Relaxed structures: amorphous Zr91Si9 oxide

A learned potential made each cell by melting and quenching, and DFT then relaxed it at 0 K.

A cell of the glass, with its volume free (O66Si3Zr30), relaxed in r2SCAN+rVV10:
99
Lattice="10.7285 0 0 0 10.7285 0 0 0 10.7285" pbc="T T T"
Zr 3.265 0.299 0.099
O 1.64 4.736 0.137
O 7.415 1.026 0.811
O 4.03 6.419 0.797
Zr 9.148 2.078 0.947
O 3.173 2.181 0.965
Zr 8.828 7.83 1.182
Zr 2.869 8.152 1.255
O 10.558 0.77 1.42
Zr 5.85 2.28 1.414
O 6.767 4.811 1.399
O 9.633 5.975 1.529
O 6.928 8.771 1.579
Zr 0.719 5.16 1.79
Zr 5.841 6.835 1.757
O 10.276 9.079 1.772
O 2.407 10.098 1.81
O 5.238 0.321 1.923
O 10.063 3.565 2.099
O 1.67 6.965 2.345
O 4.575 8.358 2.36
Si 2.942 2.539 2.504
O 7.669 2.622 2.624
O 2.335 4.038 2.712
Zr 8.37 4.68 2.711
O 7.837 6.808 3.01
O 4.503 2.584 3.085
Zr 0.583 10.665 3.106
O 1.868 1.734 3.445
O 5.287 5.861 3.379
Zr 5.244 9.901 3.533
O 0.431 5.388 3.99
O 9.675 0.522 4.094
O 0.848 9.056 4.3
Zr 1.527 7.078 4.407
Si 7.766 7.54 4.493
O 6.389 8.428 4.458
O 3.454 8.097 4.56
O 6.603 0.456 4.699
Zr 8.316 1.927 4.69
Zr 1.541 3.746 4.659
O 8.435 4.238 4.654
O 3.922 0.078 4.757
O 9.189 8.159 4.797
O 2.825 5.588 5.043
Zr 4.982 6.693 5.103
Zr 4.786 2.006 5.168
O 10.566 2.796 5.354
O 6.523 2.96 5.362
O 7.159 6.485 5.575
O 3.165 3.081 5.733
Zr 3.045 9.318 6.145
Zr 10.33 9.101 6.234
O 5.182 5.003 6.315
O 1.397 10.609 6.315
Zr 7.245 4.614 6.436
O 1.364 7.859 6.401
O 8.336 1.283 6.622
O 1.093 4.502 6.739
O 5.03 9.305 6.848
Si 10.59 3.453 6.856
O 3.928 7.086 6.902
O 5.204 1.276 6.967
Zr 6.749 10.49 6.975
Zr 3.203 5.103 7.05
O 8.366 9.274 7.103
O 9.109 3.905 7.305
O 10.022 7.427 7.492
O 0.131 2.274 7.949
Zr 1.402 0.687 8.166
O 6.698 3.455 8.216
O 7.639 5.968 8.208
O 2.755 9.044 8.221
O 0.12 9.74 8.383
Zr 8.525 2.15 8.53
O 3.629 3.721 8.487
Zr 1.045 7.695 8.647
Zr 4.593 8.048 8.607
Zr 5.042 2.204 8.733
Zr 8.384 7.802 8.71
O 6.973 0.764 8.774
O 3.295 1.031 8.757
O 2.435 6.163 8.775
O 6.451 8.86 8.899
O 5.086 6.064 9.229
O 9.544 1.081 9.879
Zr 6.883 4.963 9.878
O 10.027 7.613 10.03
O 1.377 0.463 10.175
O 8.379 3.445 10.249
Zr 3.503 4.929 10.194
O 5.186 1.092 10.426
O 8.477 9.405 10.362
O 5.243 3.62 10.537
O 1.573 8.523 10.479
O 4.369 9.211 10.502
Zr 10.524 9.968 10.593
O 7.388 6.817 10.679
Zr 6.517 10.082 10.719

A cell of the glass, with its volume free (O66Si3Zr30), relaxed in r2SCAN+rVV10:
99
Lattice="10.8594 0 0 0 10.8594 0 0 0 10.8594" pbc="T T T"
O 7.617 1.336 0.146
O 0.602 3.068 0.16
O 9.971 0.245 0.45
Zr 9.696 2.288 0.407
O 3.688 2.021 0.681
Zr 5.719 1.566 0.946
O 2.718 4.346 0.895
Zr 5.545 6.867 0.905
O 1.752 0.504 0.967
O 2.137 6.927 1.049
Zr 8.198 10.194 1.098
O 9.245 6.108 1.152
Si 2.719 8.447 1.153
Zr 1.856 2.482 1.59
O 4.315 8.461 1.579
O 7.041 8.396 1.743
O 9.696 8.792 1.756
Si 2.532 5.603 1.893
O 6.487 10.858 2.048
Zr 0.182 10.384 2.09
O 8.707 2.838 2.227
O 6.667 5.805 2.281
O 4.051 5.943 2.45
O 1.92 9.132 2.424
O 0.155 1.733 2.452
O 5.732 2.621 2.742
Zr 8.579 7.229 2.666
O 9.046 0.062 2.927
O 1.437 5.084 2.978
Zr 7.344 4.055 3.084
Zr 5.68 9.378 3.213
O 4.151 0.002 3.272
O 2.764 2.732 3.509
O 8.895 5.443 3.777
Zr 9.508 1.768 3.869
Zr 4.422 1.751 4.208
O 6.568 7.582 4.151
O 0.512 10.43 4.177
Zr 4.906 6.279 4.299
O 4.087 8.366 4.377
O 9.664 7.936 4.496
Zr 2.557 9.729 4.456
O 8.043 2.988 4.71
Zr 1.653 4.013 4.733
O 6.019 4.623 4.731
O 6.64 10.037 4.86
O 0.04 2.836 5.048
O 3.201 5.549 5.001
O 3.05 0.56 5.449
Zr 9.813 6.074 5.526
O 9.252 0.696 5.805
O 5.526 1.684 5.846
Zr 10.284 9.543 5.763
O 7.881 6.281 6.143
O 1.492 9.064 6.103
O 2.904 3.333 6.243
Zr 6.752 8.157 6.167
Zr 7.348 4.278 6.318
O 0.916 5.333 6.266
Zr 7 0.469 6.485
O 9.431 4.347 6.742
O 5.14 6.646 6.651
O 8.399 9.291 6.763
Zr 3.15 5.441 7.024
Zr 9.904 2.349 7.054
O 7.761 2.381 7.138
O 10.281 7.33 7.066
Zr 2.678 1.52 7.203
O 5.702 9.645 7.191
O 0.802 1.552 7.445
O 2.284 7.075 7.895
O 10.583 9.784 7.888
O 4.503 4.612 8.204
O 7.18 7.714 8.225
O 7.026 4.526 8.308
Zr 1.564 8.933 8.252
O 2.796 10.529 8.349
Zr 0.478 5.967 8.431
O 6.761 0.648 8.522
Zr 9.224 8.341 8.634
O 1.971 4.668 8.799
Zr 5.841 6.167 8.787
O 3.325 2.034 9.036
O 9.452 2.249 9.082
Zr 7.376 2.576 9.192
Zr 6.153 9.562 9.154
O 9.448 6.013 9.321
O 0.284 7.809 9.43
O 5.219 7.931 9.896
Zr 3.699 3.83 9.979
O 8.047 9.411 9.996
Zr 3.112 0.326 10.3
O 5.672 2.987 10.284
O 4.697 5.563 10.513
O 7.153 6.28 10.48
O 5.041 10.766 10.548
Si 8.601 5.548 10.642
O 2.474 9.164 10.57
O 8.401 3.939 10.687

A cell of the glass, with its volume free (O66Si3Zr30), relaxed in r2SCAN+rVV10:
99
Lattice="10.8109 0 0 0 10.8109 0 0 0 10.8109" pbc="T T T"
Zr 6.944 1.575 0.028
Zr 7.377 6.61 0.146
Zr 3.818 0.17 0.224
O 8.808 2.538 0.333
O 8.373 8.326 0.357
O 4.104 8.758 0.411
O 8.712 0.095 0.632
O 3.912 4.825 0.631
O 8.729 5.168 0.609
O 3.291 2.254 0.872
O 5.889 3.185 0.949
O 0.863 4.164 0.911
O 0.19 1.337 1.04
O 5.632 0.399 1.15
Zr 2.205 5.716 1.154
Si 9.393 1.533 1.6
O 6.067 6.725 1.603
O 0.311 6.395 1.997
O 2.966 10.534 2.04
O 0.154 9.035 2.112
Zr 4.88 8.196 2.207
Zr 8.629 9.492 2.246
Zr 9.784 4.694 2.265
O 6.662 9.269 2.261
O 7.709 1.48 2.379
Zr 4.448 3.459 2.371
Zr 1.081 0.101 2.479
O 3.124 7.021 2.468
O 9.761 2.774 2.75
O 9.791 0.35 2.911
Si 10.684 7.658 2.891
O 2.661 4.472 3.048
Zr 6.162 0.35 3.096
O 9.052 7.674 3.08
O 8.16 4.99 3.284
O 1.743 1.735 3.524
O 4.723 1.735 3.471
O 5.225 4.77 3.766
O 4.725 9.855 3.879
O 5.293 7.258 4.12
O 7.836 10.369 4.231
Zr 3.589 5.975 4.26
O 0.116 4.959 4.404
O 0.469 7.476 4.406
O 1.618 10.117 4.381
Zr 3.276 0.578 4.532
Zr 8.755 1.631 4.51
Zr 7.1 6.062 4.5
Zr 1.399 3.318 4.807
O 10.462 2.337 5.267
O 7.267 2.628 5.335
O 3.094 7.748 5.341
Si 10.555 6.236 5.378
O 3.099 2.255 5.575
O 8.979 6.325 5.571
Zr 4.973 8.727 5.666
O 2.865 4.854 5.758
O 6.982 7.877 5.761
Zr 1.463 8.885 5.954
Zr 8.37 9.501 6.155
O 8.967 0.633 6.34
O 6.611 5.306 6.325
O 10.286 8.979 6.32
O 3.755 10.348 6.286
O 6.341 10.174 6.584
O 0.626 6.523 6.715
O 1.229 3.228 6.917
O 1.131 0.26 7.086
O 5.137 2.169 7.179
Zr 6.804 3.447 7.159
Zr 3.311 3.483 7.187
Zr 10.471 1.872 7.329
O 4.856 7.685 7.454
O 8.814 3.237 7.62
Zr 6.775 6.902 7.75
Zr 5.287 0.321 7.954
O 2.05 8.505 8.026
O 8.038 8.53 8.081
O 4.894 4.521 8.185
Zr 0.648 6.913 8.74
O 9.982 0.237 8.833
Zr 1.02 10.177 8.814
O 7.73 5.635 9.014
O 4.035 9.979 9.078
O 7.038 0.117 9.248
O 2.824 3.214 9.177
O 10.782 2.732 9.252
O 6.899 3.097 9.347
O 10.433 5.444 9.333
Zr 3.941 7.954 9.32
O 10.597 8.59 9.471
Zr 9.072 3.967 9.575
Zr 8.701 9.723 9.627
O 5.843 7.228 9.665
O 4.938 1.495 9.787
Zr 4.728 3.561 10.003
O 2.312 6.708 10.04
O 1.938 0.481 10.178
Zr 1.447 2.553 10.638

A cell of the glass, with its volume free (O66Si3Zr30), relaxed in r2SCAN+rVV10:
99
Lattice="10.7551 0 0 0 10.7551 0 0 0 10.7551" pbc="T T T"
Zr 7.082 0.583 0.149
O 4.551 3.251 0.229
Zr 1.626 6.7 0.295
O 2.592 1.425 0.691
O 7.124 4.915 0.707
O 2.701 5.021 0.729
O 7.989 2.33 0.844
O 4.227 10.108 0.762
O 6.139 8.207 1.015
O 8.605 10.198 0.963
Zr 2.14 10.003 1.061
O 10.064 4.036 1.202
O 10.541 6.733 1.27
O 5.843 1.263 1.641
Zr 3.202 3.274 1.783
Zr 8.574 5.826 1.803
O 0.126 9.303 1.806
O 10.446 1.452 1.894
Zr 6.448 3.316 1.9
O 2.209 7.776 2.046
Si 10.582 2.99 2.354
Si 6.348 8.353 2.579
O 4.737 4.31 2.665
O 1.39 3.189 2.795
Zr 9.479 10.61 2.807
Zr 4.687 0.141 2.883
O 2.641 10.359 3.027
O 7.367 7.173 3.051
Zr 0.28 7.593 3.116
O 6.951 9.822 3.061
O 7.667 4.521 3.158
O 4.831 8.571 3.169
O 3.624 1.869 3.26
O 9.705 6.113 3.631
O 9.913 3.299 3.786
O 6.364 2.668 3.865
O 1.495 6.077 4.02
Zr 3.153 7.723 4.049
O 9.43 8.804 3.981
O 8.381 1.016 4.122
Zr 1.799 1.287 4.206
O 0.167 0.159 4.373
O 1.346 8.528 4.631
Zr 5.306 4.39 4.688
O 4.24 6.287 4.817
O 5.219 0.142 4.867
Zr 8.142 3.016 4.916
Zr 0.325 4.718 5.012
Zr 8.296 6.701 5.101
Zr 7.191 10.43 5.106
O 1.06 2.801 5.497
O 3.698 3.696 5.512
O 6.524 5.861 5.601
O 9.149 4.801 5.709
O 3.909 8.703 5.742
O 6.9 8.457 5.754
Zr 10.598 9.205 5.778
O 2.698 0.853 5.932
O 6.454 3.397 6.17
O 9.651 7.523 6.303
Zr 5.193 7.209 6.498
O 8.783 10.141 6.465
O 8.496 2.031 6.747
Zr 2.654 2.836 6.83
O 1.483 4.983 6.779
Zr 4.359 10.515 6.799
O 6.434 0.118 7.105
O 1.769 7.68 7.337
O 0.531 10.339 7.355
O 4.487 1.813 7.468
O 3.872 5.937 7.546
Si 2.223 6.158 7.627
Zr 9.636 0.785 7.928
Zr 6.534 2.353 7.865
Zr 7.409 9.082 7.91
O 7.061 7.081 8.008
O 5.088 8.759 7.983
Zr 1.558 9.213 8.738
O 3.187 10.553 8.671
O 5.899 4.168 8.83
O 10.699 2.136 8.944
O 2.894 3.193 8.875
O 9.129 9.625 8.966
O 8.671 4.421 9.139
O 8.165 1.476 9.247
O 2.116 5.793 9.223
Zr 7.175 5.726 9.524
O 5.698 1.375 9.615
Zr 3.742 1.534 9.748
Zr 4.017 4.822 9.68
O 0.39 7.727 9.695
O 6.646 9.662 9.726
O 5.126 6.495 10.02
Zr 9.402 2.995 10.187
Zr 4.948 8.575 10.213
O 2.797 8.352 10.327
O 0.774 10.223 10.295
O 8.382 7.079 10.736
Zr 9.692 8.695 10.722

A cell of the glass, with its volume free (O66Si3Zr30), relaxed in r2SCAN+rVV10:
99
Lattice="10.7785 0 0 0 10.7785 0 0 0 10.7785" pbc="T T T"
O 3.729 5.865 0.032
O 10.462 8.014 0.417
O 7.901 8.578 0.442
O 7.095 0.104 0.609
Si 0.797 6.958 0.907
O 2.22 7.76 1.096
Zr 2.938 9.737 1.084
O 5.764 7.204 1.202
O 8.931 2.028 1.533
O 8.426 6.204 1.527
Zr 6.057 9.262 1.581
O 9.572 10.264 1.614
O 4.753 0.357 1.738
Zr 6.585 1.737 1.674
O 0.434 3.502 1.713
Zr 9.076 4.317 1.972
O 4.555 4.505 2.027
Zr 3.956 6.652 2.004
O 7.168 3.673 2.164
Zr 9.286 8.102 2.176
O 0.132 6.344 2.292
O 4.26 8.692 2.449
Si 9.328 0.81 2.527
O 2.169 10.625 2.685
O 7.372 8.613 3.021
O 0.206 8.725 3.301
O 7.929 0.664 3.378
O 10.599 1.065 3.531
O 5.506 2.129 3.519
Zr 3.841 0.757 3.566
Zr 0.801 3.019 3.606
O 2.53 6.697 3.629
Zr 5.839 4.233 3.7
O 9.748 4.046 3.878
O 5.22 6.333 3.882
O 2.567 2.24 3.959
O 7.511 5.296 4.084
O 9.194 7.205 4.154
Zr 0.438 6.804 4.388
Zr 1.001 10.134 4.439
O 5.447 10.464 4.418
Zr 7.139 7.255 4.559
O 1.523 4.639 4.728
Zr 6.862 1.12 5.081
O 2.929 10.414 5.104
O 7.211 3.093 5.239
Zr 3.546 6.076 5.251
O 4.635 4.266 5.49
Zr 8.646 4.487 5.663
O 1.102 8.313 5.652
O 4.143 7.769 6.022
O 6.664 8.736 5.981
O 10.439 2.763 6.114
O 10.453 5.66 6.124
Zr 4.543 9.665 6.09
O 10.767 10.718 6.2
O 7.719 6.314 6.403
O 5.311 1.104 6.51
Zr 1.217 3.972 6.681
O 7.956 0.801 6.763
O 2.561 5.617 6.96
O 2.597 2.585 7.15
Zr 4.571 3.147 7.242
O 9.558 8.136 7.317
Zr 9.847 1.231 7.51
Zr 0.682 9.138 7.577
Zr 7.568 8.069 7.664
O 8.859 4.229 7.799
O 2.295 10.339 7.798
O 6.458 2.891 8.001
Zr 10.051 6.218 8.062
O 5.107 9.794 8.095
Zr 6.375 0.816 8.387
O 0.778 4.731 8.549
O 0.916 7.344 8.547
O 4.125 4.489 8.691
O 3.426 7.857 8.813
O 7.563 9.823 8.805
O 10.276 10.375 8.823
Zr 2.447 1.188 8.937
O 4.42 1.586 8.867
O 0.455 2.135 8.921
Zr 2.599 6.074 9.03
O 8.444 6.672 9.116
O 6.042 7.568 9.09
Si 4.786 8.599 9.18
O 8.346 1.483 9.286
Zr 7.801 3.542 9.386
O 6.457 4.864 10.166
Zr 8.808 10.274 10.343
Zr 0.651 3.621 10.4
O 2.602 3.078 10.46
O 2.1 0.125 10.567
O 9.374 4.124 10.635
O 4.691 9.307 10.629
O 6.057 2.511 10.733
Zr 4.497 3.961 10.696
O 1.132 5.696 10.722
Zr 7.208 6.631 10.724

A cell of the glass, with its volume free (O66Si3Zr30), relaxed in r2SCAN+rVV10:
99
Lattice="10.6535 0 0 0 10.6535 0 0 0 10.6535" pbc="T T T"
O 1.203 8.297 0.112
Zr 10.357 6.446 0.201
O 1.03 3.478 0.271
O 5.62 9.574 0.274
O 0.479 0.542 0.443
O 7.112 7.405 0.585
O 8.497 10.199 0.899
O 9.301 5.068 1.028
Zr 5.085 7.492 1.138
O 5.709 1.547 1.177
O 9.859 8.043 1.422
Zr 4.25 0.248 1.486
O 2.739 1.614 1.488
O 9.612 2.131 1.542
O 1.216 5.948 1.505
O 3.533 8.952 1.486
O 6.957 3.842 1.563
Si 1.366 4.322 1.626
Zr 7.642 1.511 1.769
O 2.978 4.169 1.893
Zr 1.885 7.995 2.099
Zr 8.031 8.633 2.215
Zr 0.759 1.322 2.434
O 3.659 6.628 2.431
O 5.96 8.46 2.73
O 0.461 3.679 2.813
Zr 8.449 4.645 2.792
O 1.232 9.906 2.786
Si 3.533 5.134 3.09
O 7.338 10.611 3.113
O 7.685 6.452 3.19
O 7.93 2.652 3.547
O 4.366 0.195 3.568
O 4.927 4.687 3.704
O 10.1 0.67 3.861
O 1.263 7.652 3.941
O 1.939 2.066 4.066
O 9.057 8.527 4.063
O 2.373 5.168 4.265
O 9.717 5.378 4.374
Zr 5.975 9.726 4.394
Zr 0.237 9.427 4.612
Zr 0.581 3.975 4.925
Zr 8.596 1.47 5.034
Zr 3.313 1.068 5.116
O 3.788 8.045 5.129
Zr 8.243 6.847 5.17
O 6.466 7.95 5.499
O 4.797 2.447 5.613
O 7.174 4.941 5.569
Zr 2.289 6.861 5.627
O 7.45 10.507 5.629
O 9.478 3.187 5.733
Zr 5.253 4.423 5.673
O 1.791 10.465 5.653
O 4.936 10.285 6.124
O 0.75 8.105 6.226
O 9.953 0.291 6.385
O 1.251 2.804 6.52
O 0.895 5.424 6.533
O 3.863 5.543 6.572
Zr 4.859 8.269 6.784
O 8.918 8.468 6.826
O 7.579 1.937 6.93
O 8.858 5.966 7.106
Zr 8.096 3.914 7.27
Zr 1.05 0.684 7.357
O 3.248 1.227 7.376
Zr 8.231 10.264 7.494
Zr 5.232 1.75 7.59
O 5.893 3.752 7.632
Zr 10.35 7.19 7.637
O 2.999 7.548 7.75
O 5.749 6.75 7.998
Zr 1.022 4.057 8.138
O 9.779 3.462 8.543
O 4.607 9.333 8.572
O 1.016 9.604 8.552
O 6.458 0.486 8.684
Zr 4.022 5.853 8.762
O 7.13 8.833 8.751
O 9.47 0.343 9.025
O 1.166 1.983 8.972
O 2.854 4.19 9.038
O 0.602 5.936 9.081
O 7.687 4.774 9.212
Zr 7.281 6.727 9.336
Si 5.948 9.772 9.375
O 4.741 2.473 9.545
O 9.327 7.664 9.462
Zr 2.726 8.973 9.467
O 3.234 0.19 10.152
Zr 9.893 2.115 10.158
Zr 2.803 2.207 10.158
O 3.65 7.258 10.221
O 7.873 2.227 10.302
O 5.464 5.557 10.329
Zr 6.356 3.591 10.386
Zr 10.153 9.596 10.479
